Relaxed crystal structures

GaAl11O17 (P63/mmc), relaxed in r2SCAN+rVV10:
{"group": "P6_3/mmc", "cell": {"a": 5.587, "c": 22.677}, "sites": [["Ga", "2d", "2/3", "1/3", 0.25], ["Al", "12k", 0.8327, 0.6654, 0.1061], ["Al", "4f", "1/3", "2/3", 0.0248], ["Al", "4f", "1/3", "2/3", 0.1754], ["Al", "2a", 0, 0, 0], ["O", "12k", 0.157, 0.314, 0.0495], ["O", "12k", 0.5023, 0.0046, 0.1447], ["O", "4f", "2/3", "1/3", 0.055], ["O", "4e", 0, 0, 0.1408], ["O", "2c", "1/3", "2/3", 0.25]]}

KAlO2 (P41212), relaxed in r2SCAN+rVV10:
{"group": "P4_12_12", "cell": {"a": 5.471, "c": 7.721}, "sites": [["K", "4a", 0.7288, 0.7288, 0], ["Al", "4a", 0.2888, 0.2888, 0], ["O", "8b", 0.2439, 0.0904, 0.175]]}

Al23AsO36 (P1), relaxed in r2SCAN+rVV10:
{"group": "P1", "cell": {"a": 8.288, "b": 8.289, "c": 9.117, "alpha": 81.29, "beta": 81.29, "gamma": 120.01}, "sites": [["As", "1a", 0.8215, 0.8215, 0.5355], ["Al", "1a", 0.9925, 0.6605, 0.024], ["Al", "1a", 0.1594, 0.4931, 0.522], ["Al", "1a", 0.3256, 0.3247, 0.024], ["Al", "1a", 0.4916, 0.1587, 0.5244], ["Al", "1a", 0.6575, 0.9916, 0.0239], ["Al", "1a", 0.9274, 0.9282, 0.2164], ["Al", "1a", 0.0958, 0.7578, 0.7195], ["Al", "1a", 0.2615, 0.595, 0.2153], ["Al", "1a", 0.4219, 0.4247, 0.7195], ["Al", "1a", 0.5943, 0.2614, 0.2174], ["Al", "1a", 0.7625, 0.0989, 0.7194], ["Al", "1a", 0.0788, 0.0762, 0.7745], ["Al", "1a", 0.2438, 0.9098, 0.2718], ["Al", "1a", 0.4077, 0.7452, 0.7746], ["Al", "1a", 0.5755, 0.5758, 0.27], ["Al", "1a", 0.7387, 0.405, 0.7747], ["Al", "1a", 0.9096, 0.2445, 0.2705], ["Al", "1a", 0.1835, 0.1836, 0.4651], ["Al", "1a", 0.3434, 0.0103, 0.9691], ["Al", "1a", 0.5071, 0.8461, 0.4652], ["Al", "1a", 0.6778, 0.6786, 0.9655], ["Al", "1a", 0.844, 0.506, 0.4653], ["Al", "1a", 0.0113, 0.3449, 0.9668], ["O", "1a", 0.981, 0.7672, 0.3601], ["O", "1a", 0.1449, 0.6078, 0.8694], ["O", "1a", 0.3139, 0.4441, 0.3684], ["O", "1a", 0.476, 0.272, 0.8741], ["O", "1a", 0.6459, 0.1095, 0.3687], ["O", "1a", 0.8131, 0.942, 0.867], ["O", "1a", 0.9928, 0.0951, 0.3593], ["O", "1a", 0.1454, 0.9131, 0.8737], ["O", "1a", 0.3103, 0.7472, 0.3692], ["O", "1a", 0.4807, 0.5827, 0.8667], ["O", "1a", 0.6454, 0.4144, 0.3684], ["O", "1a", 0.8125, 0.2482, 0.87], ["O", "1a", 0.6657, 0.7792, 0.3588], ["O", "1a", 0.839, 0.6089, 0.8674], ["O", "1a", 0.0068, 0.4403, 0.3687], ["O", "1a", 0.1724, 0.2751, 0.8697], ["O", "1a", 0.3401, 0.1089, 0.3692], ["O", "1a", 0.5049, 0.9425, 0.8734], ["O", "1a", 0.0254, 0.2288, 0.6188], ["O", "1a", 0.1912, 0.0617, 0.12], ["O", "1a", 0.354, 0.8951, 0.6195], ["O", "1a", 0.5238, 0.7282, 0.1163], ["O", "1a", 0.6778, 0.535, 0.6247], ["O", "1a", 0.8582, 0.3968, 0.1189], ["O", "1a", 0.0483, 0.9348, 0.6247], ["O", "1a", 0.1928, 0.7557, 0.1187], ["O", "1a", 0.3591, 0.591, 0.6188], ["O", "1a", 0.5248, 0.423, 0.1192], ["O", "1a", 0.6921, 0.2533, 0.6194], ["O", "1a", 0.8592, 0.0912, 0.1174], ["O", "1a", 0.3339, 0.2331, 0.6196], ["O", "1a", 0.4978, 0.0621, 0.1214], ["O", "1a", 0.6485, 0.9062, 0.6247], ["O", "1a", 0.8299, 0.7295, 0.1178], ["O", "1a", 0.9965, 0.5622, 0.6189], ["O", "1a", 0.1661, 0.3989, 0.1161]]}

Al4As2O9 (Pbam), relaxed in r2SCAN+rVV10:
{"group": "Pbam", "cell": {"a": 7.645, "b": 7.853, "c": 5.57}, "sites": [["As", "4g", 0.1929, 0.1881, 0], ["Al", "4f", 0.5, 0, 0.2575], ["Al", "4h", 0.3481, 0.3401, 0.5], ["O", "2b", 0, 0, 0.5], ["O", "8i", 0.3552, 0.2024, 0.239], ["O", "4h", 0.1277, 0.4027, 0.5], ["O", "4g", 0.1388, 0.4135, 0]]}

Al5AsO9 (Cmc21), relaxed in r2SCAN+rVV10:
{"group": "Cmc2_1", "cell": {"a": 5.825, "b": 15.216, "c": 7.643}, "sites": [["As", "4a", 0, 0.0594, 0.322], ["Al", "8b", 0.2443, 0.3782, 0.1925], ["Al", "4a", 0, 0.2972, 0.5271], ["Al", "4a", 0, 0.4468, 0.867], ["Al", "4a", 0, 0.2535, 0.8881], ["O", "8b", 0.2431, 0.3092, 0.3967], ["O", "8b", 0.2313, 0.0541, 0.4771], ["O", "4a", 0, 0.4516, 0.2625], ["O", "4a", 0, 0.318, 0.0814], ["O", "4a", 0, 0.0532, 0.7778], ["O", "4a", 0, 0.1924, 0.6257], ["O", "4a", 0, 0.3504, 0.7355]]}

Al5AsO9 (Cmc21), relaxed in r2SCAN:
{"group": "Cmc2_1", "cell": {"a": 5.83, "b": 15.264, "c": 7.662}, "sites": [["As", "4a", 0, 0.0588, 0.322], ["Al", "8b", 0.2441, 0.378, 0.1922], ["Al", "4a", 0, 0.2969, 0.5269], ["Al", "4a", 0, 0.4468, 0.8655], ["Al", "4a", 0, 0.2537, 0.8878], ["O", "8b", 0.2429, 0.3088, 0.3962], ["O", "8b", 0.2318, 0.0542, 0.4764], ["O", "4a", 0, 0.4514, 0.2623], ["O", "4a", 0, 0.3181, 0.0809], ["O", "4a", 0, 0.0536, 0.7776], ["O", "4a", 0, 0.1925, 0.6257], ["O", "4a", 0, 0.3502, 0.7349]]}

Al5AsO9 (P-3), relaxed in r2SCAN+rVV10:
{"group": "P-3", "cell": {"a": 4.75, "c": 14.996}, "sites": [["As", "2d", "2/3", "1/3", 0.4141], ["Al", "2d", "1/3", "2/3", 0.0163], ["Al", "2c", 0, 0, 0.1268], ["Al", "2d", "2/3", "1/3", 0.1608], ["Al", "2c", 0, 0, 0.299], ["Al", "2d", "1/3", "2/3", 0.2796], ["O", "6g", 0.3606, 0.3327, 0.0719], ["O", "6g", 0.3056, -0.0056, 0.2162], ["O", "6g", 0.0054, 0.6629, 0.3577]]}

Al5AsO9 (P-3), relaxed in r2SCAN+rVV10:
{"group": "P-3", "cell": {"a": 4.751, "c": 29.954}, "sites": [["As", "2d", "1/3", "2/3", 0.3516], ["As", "2c", 0, 0, 0.4375], ["Al", "2d", "1/3", "2/3", 0.0081], ["Al", "2c", 0, 0, 0.0642], ["Al", "2d", "2/3", "1/3", 0.0802], ["Al", "2d", "1/3", "2/3", 0.1363], ["Al", "2c", 0, 0, 0.1525], ["Al", "2d", "2/3", "1/3", 0.2078], ["Al", "2d", "1/3", "2/3", 0.2249], ["Al", "2c", 0, 0, 0.2843], ["Al", "2d", "2/3", "1/3", 0.2941], ["Al", "2d", "1/3", "2/3", 0.4999], ["O", "6g", 0.3602, 0.3333, 0.0361], ["O", "6g", 0.3064, 0.0001, 0.1083], ["O", "6g", 0.0273, 0.6662, 0.1804], ["O", "6g", 0.9722, 0.3277, 0.2526], ["O", "6g", 0.672, 0.9962, 0.3234], ["O", "6g", 0.3376, 0.0005, 0.4654]]}
